Relaxed structures: Pnma TiSi(110) on P63/mmc WSe2(0001)

3 cells of TiSi(110) on 11 of WSe2(0001), with [1-11] along [5-4-10]; the film is strained by −2.6% and −4.4% in the plane and +1.8% along its normal. The learned potential PET-MAD placed the film on the substrate, for up to three pairs of terminations. DFT then relaxed up to 6 Å on each side of the interface, with the rest of the substrate held and the rest of the film rigid, and the same atoms of each slab alone.

The interface (88 Se, 48 Si, 48 Ti and 44 W atoms), relaxed in r2SCAN+rVV10:
228
Lattice="-1.6497 8.5719 0 -11.5476 -2.8573 0 0 0 51.2" pbc="T T F"
Se -9.892 -1.912 6.769
Se -11.541 0.946 6.769
Se -8.242 0.946 6.769
Se -4.943 0.946 6.769
Se -1.643 0.946 6.769
Se -9.892 3.803 6.769
Se -6.592 3.803 6.769
Se -3.293 3.803 6.769
Se -8.242 6.66 6.769
Se -4.943 6.66 6.769
Se -1.643 6.66 6.769
W -11.544 -0.959 8.433
W -8.245 -0.959 8.433
W -4.945 -0.959 8.433
W -9.894 1.898 8.433
W -6.595 1.898 8.433
W -3.296 1.898 8.433
W -11.544 4.755 8.433
W -8.245 4.755 8.433
W -4.945 4.755 8.433
W -1.646 4.755 8.433
W -3.296 7.613 8.433
Se -9.894 -1.912 10.093
Se -11.544 0.945 10.093
Se -8.245 0.945 10.093
Se -4.945 0.945 10.093
Se -1.646 0.945 10.093
Se -9.894 3.803 10.093
Se -6.595 3.802 10.093
Se -3.296 3.802 10.093
Se -8.245 6.66 10.093
Se -4.945 6.66 10.093
Se -1.646 6.66 10.093
Se -11.548 -0.952 13.409
Se -8.248 -0.952 13.409
Se -4.949 -0.952 13.409
Se -9.898 1.905 13.409
Se -6.599 1.905 13.409
Se -3.299 1.905 13.409
Se -11.548 4.762 13.409
Se -8.248 4.762 13.409
Se -4.949 4.762 13.409
Se -1.65 4.762 13.409
Se -3.299 7.619 13.409
W -9.898 -1.905 15.075
W -11.548 0.952 15.075
W -8.248 0.952 15.075
W -4.949 0.952 15.075
W -1.65 0.952 15.075
W -9.898 3.81 15.075
W -6.599 3.81 15.075
W -3.299 3.81 15.075
W -8.248 6.667 15.075
W -4.949 6.667 15.075
W -1.65 6.667 15.075
Se -11.548 -0.952 16.741
Se -8.248 -0.952 16.741
Se -4.949 -0.952 16.741
Se -9.898 1.905 16.741
Se -6.599 1.905 16.741
Se -3.299 1.905 16.741
Se -11.548 4.762 16.741
Se -8.248 4.762 16.741
Se -4.949 4.762 16.741
Se -1.65 4.762 16.741
Se -3.299 7.619 16.741
Se -9.898 -1.905 19.951
Se -11.548 0.952 19.951
Se -8.248 0.952 19.951
Se -4.949 0.952 19.951
Se -1.65 0.952 19.951
Se -9.898 3.81 19.951
Se -6.599 3.81 19.951
Se -3.299 3.81 19.951
Se -8.248 6.667 19.951
Se -4.949 6.667 19.951
Se -1.65 6.667 19.951
W -11.548 -0.952 21.617
W -8.248 -0.952 21.617
W -4.949 -0.952 21.617
W -9.898 1.905 21.617
W -6.599 1.905 21.617
W -3.299 1.905 21.617
W -11.548 4.762 21.617
W -8.248 4.762 21.617
W -4.949 4.762 21.617
W -1.65 4.762 21.617
W -3.299 7.619 21.617
Se -9.898 -1.905 23.283
Se -11.548 0.952 23.283
Se -8.248 0.952 23.283
Se -4.949 0.952 23.283
Se -1.65 0.952 23.283
Se -9.898 3.81 23.283
Se -6.599 3.81 23.283
Se -3.299 3.81 23.283
Se -8.248 6.667 23.283
Se -4.949 6.667 23.283
Se -1.65 6.667 23.283
Se -11.542 -0.937 26.487
Se -8.236 -0.932 26.511
Se -4.956 -0.936 26.515
Se -9.889 1.917 26.491
Se -6.595 1.903 26.519
Se -3.308 1.906 26.538
Se -11.547 4.774 26.529
Se -8.244 4.774 26.509
Se -4.932 4.782 26.497
Se -1.66 4.775 26.497
Se -3.295 7.621 26.492
W -11.549 0.979 28.148
W -6.571 3.822 28.15
W -9.887 -1.868 28.166
W -1.625 0.938 28.16
W -8.265 0.971 28.188
W -4.964 0.95 28.203
W -9.887 3.797 28.173
W -3.297 3.833 28.183
W -8.249 6.679 28.184
W -4.944 6.689 28.17
W -1.669 6.669 28.179
Se -4.954 -0.956 29.848
Se -11.544 -0.918 29.798
Se -8.225 4.735 29.825
Se -11.543 4.788 29.846
Se -4.942 4.791 29.843
Se -1.645 4.769 29.841
Se -8.248 -0.936 29.866
Se -9.918 1.92 29.857
Se -6.621 1.943 29.865
Se -3.266 1.898 29.852
Se -3.295 7.625 29.859
Ti -7.332 3.348 32.386
Ti -2.937 1.492 32.501
Ti -11.702 5.248 32.485
Si -0.382 1.3 32.736
Si -4.812 3.221 32.752
Si -9.2 5.141 32.753
Si -3.958 -0.711 32.929
Si -8.35 1.169 32.94
Si -1.208 5.932 32.921
Ti -10.153 2.841 33.549
Ti -3.004 7.611 33.539
Ti -5.755 0.945 33.59
Ti -10.114 -0.289 34.05
Ti -2.972 4.489 34.059
Ti -7.365 6.389 34.057
Si -7.591 -0.615 34.238
Si -11.995 1.288 34.215
Si -4.842 6.068 34.226
Si -8.198 4.129 34.647
Si -10.955 -2.527 34.685
Si -3.813 2.249 34.694
Ti -1.372 1.984 35.112
Ti -5.773 3.902 35.107
Ti -10.168 5.788 35.118
Ti -12.39 3.695 35.541
Ti -3.597 -0.104 35.553
Ti -7.996 1.789 35.552
Si -5.58 1.549 36.037
Si -9.969 3.442 36.02
Si -2.829 8.203 36.021
Si -8.924 -0.41 36.269
Si -1.77 4.355 36.265
Si -6.168 6.263 36.266
Ti -6.399 -0.712 36.695
Ti -10.799 1.192 36.691
Ti -3.651 5.95 36.693
Ti -10.735 -1.893 37.167
Ti -3.584 2.877 37.169
Ti -7.982 4.774 37.151
Si -1.037 2.571 37.606
Si -5.439 4.478 37.607
Si -9.834 6.379 37.608
Si -4.429 0.616 37.883
Si -8.829 2.52 37.879
Si -1.681 7.279 37.876
Ti -2.008 0.364 38.326
Ti -6.407 2.269 38.326
Ti -10.807 4.174 38.326
Ti -8.65 0.175 38.776
Ti -1.501 4.937 38.776
Ti -5.9 6.842 38.776
Si -6.221 -0.068 39.224
Si -10.62 1.837 39.224
Si -3.472 6.599 39.224
Si -9.619 -2.021 39.474
Si -2.47 2.742 39.474
Si -6.869 4.646 39.474
Ti -11.469 -0.417 39.9
Ti -4.32 4.345 39.9
Ti -8.719 6.25 39.9
Ti -4.252 1.262 40.394
Ti -8.651 3.167 40.394
Ti -13.05 5.072 40.394
Si -1.734 0.961 40.81
Si -6.133 2.866 40.81
Si -10.532 4.771 40.81
Si -5.066 -0.982 41.054
Si -9.465 0.923 41.054
Si -2.317 5.685 41.054
Ti -7.051 0.684 41.552
Ti -11.45 2.588 41.552
Ti -4.302 7.351 41.552
Ti -9.282 -1.424 41.947
Ti -2.134 3.338 41.947
Ti -6.533 5.243 41.947
Si -6.847 -1.687 42.376
Si -11.246 0.218 42.376
Si -4.098 4.98 42.376
Si -3.055 1.192 42.852
Si -7.454 3.097 42.852
Si -11.853 5.002 42.852
Ti -0.554 0.847 43.022
Ti -4.953 2.751 43.022
Ti -9.352 4.656 43.022
Ti -4.911 -0.347 43.493
Ti -9.31 1.558 43.493
Ti -2.161 6.32 43.493
Si -6.732 1.323 44.195
Si -11.131 3.227 44.195
Si -3.982 7.99 44.195
Si -10.283 -0.712 44.355
Si -3.135 4.05 44.355
Si -7.534 5.955 44.355
Ti -7.768 -0.888 44.507
Ti -12.167 1.017 44.507
Ti -5.018 5.779 44.507

The strained slab of Pnma TiSi(110) alone (48 Si and 48 Ti atoms), relaxed in r2SCAN+rVV10:
96
Lattice="-1.6497 8.5719 0 -11.5476 -2.8573 0 0 0 25.6" pbc="T T F"
Ti -2.875 1.473 6.818
Ti -7.274 3.378 6.818
Ti -11.674 5.282 6.818
Si -0.358 1.304 6.953
Si -4.757 3.209 6.953
Si -9.156 5.114 6.953
Si -3.935 -0.713 7.147
Si -8.334 1.192 7.147
Si -1.185 5.954 7.147
Ti -5.732 0.957 7.826
Ti -10.132 2.862 7.826
Ti -2.983 7.624 7.826
Ti -10.105 -0.25 8.289
Ti -2.957 4.512 8.289
Ti -7.356 6.417 8.289
Si -7.584 -0.581 8.486
Si -11.983 1.324 8.486
Si -4.835 6.086 8.486
Si -10.952 -2.484 8.95
Si -3.804 2.278 8.95
Si -8.203 4.183 8.95
Ti -1.369 2.009 9.352
Ti -5.768 3.914 9.352
Ti -10.167 5.819 9.352
Ti -3.591 -0.084 9.791
Ti -7.99 1.821 9.791
Ti -12.39 3.726 9.791
Si -5.574 1.567 10.285
Si -9.973 3.472 10.285
Si -2.825 8.234 10.285
Si -8.918 -0.382 10.517
Si -1.77 4.38 10.517
Si -6.169 6.285 10.517
Ti -6.395 -0.689 10.946
Ti -10.794 1.216 10.946
Ti -3.646 5.978 10.946
Ti -10.728 -1.864 11.422
Ti -3.579 2.898 11.422
Ti -7.979 4.803 11.422
Si -1.034 2.595 11.856
Si -5.433 4.5 11.856
Si -9.832 6.405 11.856
Si -4.423 0.639 12.133
Si -8.822 2.544 12.133
Si -1.673 7.306 12.133
Ti -2.002 0.39 12.579
Ti -6.402 2.295 12.579
Ti -10.801 4.199 12.579
Ti -8.644 0.2 13.028
Ti -1.495 4.962 13.028
Ti -5.895 6.867 13.028
Si -6.215 -0.043 13.476
Si -10.614 1.862 13.476
Si -3.466 6.624 13.476
Si -9.613 -1.995 13.727
Si -2.464 2.767 13.727
Si -6.863 4.672 13.727
Ti -11.463 -0.392 14.153
Ti -4.314 4.371 14.153
Ti -8.713 6.275 14.153
Ti -4.246 1.287 14.646
Ti -8.645 3.192 14.646
Ti -13.044 5.097 14.646
Si -1.728 0.986 15.063
Si -6.127 2.891 15.063
Si -10.526 4.796 15.063
Si -5.06 -0.956 15.307
Si -9.46 0.948 15.307
Si -2.311 5.711 15.307
Ti -7.045 0.709 15.805
Ti -11.445 2.614 15.805
Ti -4.296 7.376 15.805
Ti -9.276 -1.399 16.2
Ti -2.128 3.363 16.2
Ti -6.527 5.268 16.2
Si -6.841 -1.661 16.628
Si -11.24 0.244 16.628
Si -4.092 5.006 16.628
Si -3.049 1.218 17.105
Si -7.448 3.123 17.105
Si -11.847 5.027 17.105
Ti -0.548 0.872 17.275
Ti -4.947 2.777 17.275
Ti -9.346 4.682 17.275
Ti -4.905 -0.322 17.746
Ti -9.304 1.583 17.746
Ti -2.155 6.345 17.746
Si -2.327 -0.557 18.448
Si -6.726 1.348 18.448
Si -11.125 3.253 18.448
Si -10.277 -0.687 18.608
Si -3.129 4.075 18.608
Si -7.528 5.98 18.608
Ti -7.762 -0.863 18.759
Ti -12.161 1.042 18.759
Ti -5.012 5.804 18.759

The interface (88 Se, 48 Si, 48 Ti and 44 W atoms), relaxed in r2SCAN+rVV10:
228
Lattice="-1.6497 8.5719 0 -11.5476 -2.8573 0 0 0 51.2" pbc="T T F"
Se -9.892 -1.912 6.658
Se -11.541 0.946 6.658
Se -8.242 0.946 6.658
Se -4.943 0.946 6.658
Se -1.643 0.946 6.658
Se -9.892 3.803 6.658
Se -6.592 3.803 6.658
Se -3.293 3.803 6.658
Se -8.242 6.66 6.658
Se -4.943 6.66 6.658
Se -1.643 6.66 6.658
W -11.544 -0.959 8.321
W -8.245 -0.959 8.321
W -4.945 -0.959 8.321
W -9.894 1.898 8.321
W -6.595 1.898 8.321
W -3.296 1.898 8.321
W -11.544 4.755 8.321
W -8.245 4.755 8.321
W -4.945 4.755 8.321
W -1.646 4.755 8.321
W -3.296 7.613 8.321
Se -9.894 -1.912 9.982
Se -11.544 0.945 9.982
Se -8.245 0.945 9.982
Se -4.945 0.945 9.982
Se -1.646 0.945 9.982
Se -9.894 3.803 9.982
Se -6.595 3.802 9.982
Se -3.296 3.802 9.982
Se -8.245 6.66 9.982
Se -4.945 6.66 9.982
Se -1.646 6.66 9.982
Se -11.548 -0.952 13.298
Se -8.248 -0.952 13.298
Se -4.949 -0.952 13.298
Se -9.898 1.905 13.298
Se -6.599 1.905 13.298
Se -3.299 1.905 13.298
Se -11.548 4.762 13.298
Se -8.248 4.762 13.298
Se -4.949 4.762 13.298
Se -1.65 4.762 13.298
Se -3.299 7.619 13.298
W -9.898 -1.905 14.964
W -11.548 0.952 14.964
W -8.248 0.952 14.964
W -4.949 0.952 14.964
W -1.65 0.952 14.964
W -9.898 3.81 14.964
W -6.599 3.81 14.964
W -3.299 3.81 14.964
W -8.248 6.667 14.964
W -4.949 6.667 14.964
W -1.65 6.667 14.964
Se -11.548 -0.952 16.63
Se -8.248 -0.952 16.63
Se -4.949 -0.952 16.63
Se -9.898 1.905 16.63
Se -6.599 1.905 16.63
Se -3.299 1.905 16.63
Se -11.548 4.762 16.63
Se -8.248 4.762 16.63
Se -4.949 4.762 16.63
Se -1.65 4.762 16.63
Se -3.299 7.619 16.63
Se -9.898 -1.905 19.84
Se -11.548 0.952 19.84
Se -8.248 0.952 19.84
Se -4.949 0.952 19.84
Se -1.65 0.952 19.84
Se -9.898 3.81 19.84
Se -6.599 3.81 19.84
Se -3.299 3.81 19.84
Se -8.248 6.667 19.84
Se -4.949 6.667 19.84
Se -1.65 6.667 19.84
W -11.548 -0.952 21.506
W -8.248 -0.952 21.506
W -4.949 -0.952 21.506
W -9.898 1.905 21.506
W -6.599 1.905 21.506
W -3.299 1.905 21.506
W -11.548 4.762 21.506
W -8.248 4.762 21.506
W -4.949 4.762 21.506
W -1.65 4.762 21.506
W -3.299 7.619 21.506
Se -9.898 -1.905 23.172
Se -11.548 0.952 23.172
Se -8.248 0.952 23.172
Se -4.949 0.952 23.172
Se -1.65 0.952 23.172
Se -9.898 3.81 23.172
Se -6.599 3.81 23.172
Se -3.299 3.81 23.172
Se -8.248 6.667 23.172
Se -4.949 6.667 23.172
Se -1.65 6.667 23.172
Se -11.511 -0.93 26.372
Se -8.243 -0.934 26.388
Se -4.935 -0.899 26.393
Se -9.882 1.929 26.36
Se -6.591 1.925 26.438
Se -3.299 1.925 26.434
Se -11.547 4.779 26.401
Se -8.216 4.796 26.389
Se -4.925 4.765 26.43
Se -1.671 4.765 26.394
Se -3.293 7.616 26.375
W -11.534 0.991 28.022
W -1.6 0.953 28.023
W -9.88 3.819 28.038
W -8.233 6.724 28.044
W -9.878 -1.883 28.073
W -8.277 0.958 28.061
W -4.943 0.966 28.109
W -6.582 3.841 28.088
W -3.281 3.82 28.121
W -4.958 6.695 28.053
W -1.654 6.665 28.058
Se -11.53 -0.901 29.697
Se -9.902 1.929 29.726
Se -11.543 4.759 29.727
Se -8.25 4.818 29.667
Se -3.294 7.634 29.704
Se -8.231 -0.951 29.77
Se -4.937 -0.934 29.768
Se -6.656 1.931 29.764
Se -3.222 1.859 29.756
Se -4.937 4.813 29.793
Se -1.616 4.772 29.753
Si -0.513 0.367 32.057
Si -4.875 2.429 32.077
Si -9.28 4.138 32.066
Ti -2.935 0.876 32.465
Ti -7.271 2.684 32.521
Ti -11.674 4.652 32.465
Ti -7.79 -1.869 32.883
Ti -0.615 2.902 32.907
Ti -5.015 4.844 32.851
Si -10.201 -1.534 33.163
Si -3.026 3.27 33.168
Si -7.443 5.112 33.157
Si -6.763 0.317 33.437
Si -11.14 2.266 33.392
Si -3.983 7.051 33.377
Ti -6.538 7.271 34.05
Ti -9.301 0.608 34.072
Ti -2.143 5.402 34.065
Ti -0.56 -0.1 34.545
Ti -4.971 1.812 34.512
Ti -9.356 3.696 34.566
Si -3.118 0.187 34.898
Si -7.515 2.065 34.927
Si -11.901 3.989 34.908
Si -11.281 -0.687 35.171
Si -4.135 4.086 35.155
Si -8.528 5.976 35.157
Ti -2.18 2.408 35.579
Ti -6.576 4.304 35.584
Ti -10.972 6.213 35.579
Ti -7.072 -0.256 36.048
Ti -11.472 1.658 36.034
Ti -4.32 6.427 36.022
Si -9.502 -0.009 36.532
Si -2.356 4.757 36.527
Si -6.75 6.657 36.522
Si -1.711 0.056 36.788
Si -6.103 1.954 36.791
Si -10.509 3.863 36.798
Ti -4.257 0.345 37.209
Ti -8.657 2.255 37.214
Ti -1.51 7.019 37.21
Ti -11.48 -1.298 37.683
Ti -4.332 3.464 37.683
Ti -8.731 5.369 37.683
Si -2.478 1.853 38.122
Si -6.877 3.758 38.122
Si -11.276 5.663 38.122
Si -6.244 -0.96 38.389
Si -10.643 0.945 38.389
Si -3.494 5.707 38.389
Ti -8.674 -0.716 38.837
Ti -1.525 4.046 38.837
Ti -5.924 5.951 38.837
Ti -6.417 1.389 39.267
Ti -10.816 3.294 39.267
Ti -3.668 8.056 39.267
Si -4.441 -0.277 39.715
Si -8.84 1.628 39.715
Si -1.691 6.39 39.715
Si -1.043 1.674 39.966
Si -5.442 3.579 39.966
Si -9.841 5.484 39.966
Ti -3.603 1.963 40.448
Ti -8.002 3.868 40.448
Ti -12.401 5.773 40.448
Ti -10.815 0.304 40.907
Ti -3.666 5.066 40.907
Ti -8.065 6.971 40.907
Si -8.939 -1.313 41.298
Si -1.791 3.449 41.298
Si -6.19 5.354 41.298
Si -5.563 0.644 41.581
Si -9.962 2.549 41.581
Si -2.813 7.311 41.581
Ti -8.001 0.878 42.03
Ti -12.4 2.782 42.03
Ti -5.252 7.545 42.03
Ti -1.38 1.075 42.393
Ti -5.779 2.98 42.393
Ti -10.178 4.885 42.393
Si -3.828 1.313 43.069
Si -8.227 3.218 43.069
Si -12.626 5.123 43.069
Si -7.671 -1.547 43.358
Si -12.07 0.358 43.358
Si -4.922 5.12 43.358
Ti -10.145 -1.16 43.48
Ti -2.996 3.602 43.48
Ti -7.395 5.507 43.48
Ti -5.805 -0.065 43.975
Ti -10.204 1.84 43.975
Ti -3.056 6.602 43.975
Si -8.262 0.316 44.624
Si -1.114 5.079 44.624
Si -5.513 6.983 44.624

The strained slab of Pnma TiSi(110) alone (48 Si and 48 Ti atoms), relaxed in r2SCAN+rVV10:
96
Lattice="-1.6497 8.5719 0 -11.5476 -2.8573 0 0 0 25.92" pbc="T T F"
Si -0.428 0.487 6.586
Si -4.827 2.391 6.587
Si -9.227 4.295 6.587
Ti -2.851 0.846 7.235
Ti -7.251 2.751 7.235
Ti -11.65 4.656 7.235
Ti -7.79 -1.868 7.678
Ti -0.642 2.894 7.678
Ti -5.041 4.799 7.678
Si -10.203 -1.516 7.824
Si -3.055 3.246 7.824
Si -7.454 5.151 7.824
Si -6.768 0.341 8.114
Si -11.167 2.246 8.113
Si -4.019 7.008 8.114
Ti -9.309 0.609 8.779
Ti -2.161 5.371 8.779
Ti -6.56 7.276 8.779
Ti -0.569 -0.103 9.163
Ti -4.968 1.802 9.163
Ti -9.367 3.706 9.164
Si -3.125 0.17 9.617
Si -7.524 2.075 9.617
Si -11.923 3.98 9.617
Si -11.273 -0.72 9.888
Si -4.124 4.042 9.888
Si -8.523 5.947 9.888
Ti -2.175 2.387 10.287
Ti -6.574 4.292 10.287
Ti -10.973 6.197 10.287
Ti -7.071 -0.268 10.741
Ti -11.471 1.637 10.74
Ti -4.322 6.399 10.741
Si -9.498 -0.03 11.238
Si -2.349 4.732 11.238
Si -6.748 6.637 11.238
Si -1.698 0.034 11.473
Si -6.097 1.939 11.473
Si -10.496 3.844 11.473
Ti -4.255 0.326 11.913
Ti -8.654 2.231 11.913
Ti -1.505 6.993 11.913
Ti -11.477 -1.326 12.386
Ti -4.328 3.437 12.386
Ti -8.727 5.341 12.386
Si -2.475 1.826 12.825
Si -6.874 3.731 12.825
Si -11.273 5.636 12.825
Si -6.24 -0.987 13.092
Si -10.639 0.918 13.092
Si -3.491 5.68 13.092
Ti -8.67 -0.743 13.541
Ti -1.521 4.019 13.541
Ti -5.921 5.924 13.541
Ti -6.414 1.362 13.97
Ti -10.813 3.267 13.97
Ti -3.664 8.029 13.97
Si -4.437 -0.304 14.418
Si -8.836 1.601 14.418
Si -1.688 6.363 14.418
Si -1.039 1.647 14.669
Si -5.438 3.552 14.669
Si -9.838 5.457 14.669
Ti -3.599 1.936 15.151
Ti -7.998 3.841 15.151
Ti -12.397 5.746 15.151
Ti -10.811 0.277 15.61
Ti -3.662 5.039 15.61
Ti -8.062 6.944 15.61
Si -8.936 -1.34 16.001
Si -1.787 3.422 16.001
Si -6.186 5.327 16.001
Si -5.559 0.617 16.284
Si -9.958 2.522 16.284
Si -2.81 7.284 16.284
Ti -7.998 0.85 16.733
Ti -12.397 2.755 16.733
Ti -5.248 7.518 16.733
Ti -1.376 1.048 17.096
Ti -5.775 2.953 17.096
Ti -10.174 4.858 17.096
Si -3.824 1.286 17.772
Si -8.223 3.191 17.772
Si -12.623 5.096 17.772
Si -7.668 -1.574 18.061
Si -12.067 0.331 18.061
Si -4.918 5.093 18.061
Ti -10.141 -1.187 18.183
Ti -2.992 3.575 18.183
Ti -7.391 5.48 18.183
Ti -5.802 -0.092 18.678
Ti -10.201 1.812 18.678
Ti -3.052 6.575 18.678
Si -8.259 0.289 19.327
Si -1.11 5.051 19.327
Si -5.509 6.956 19.327
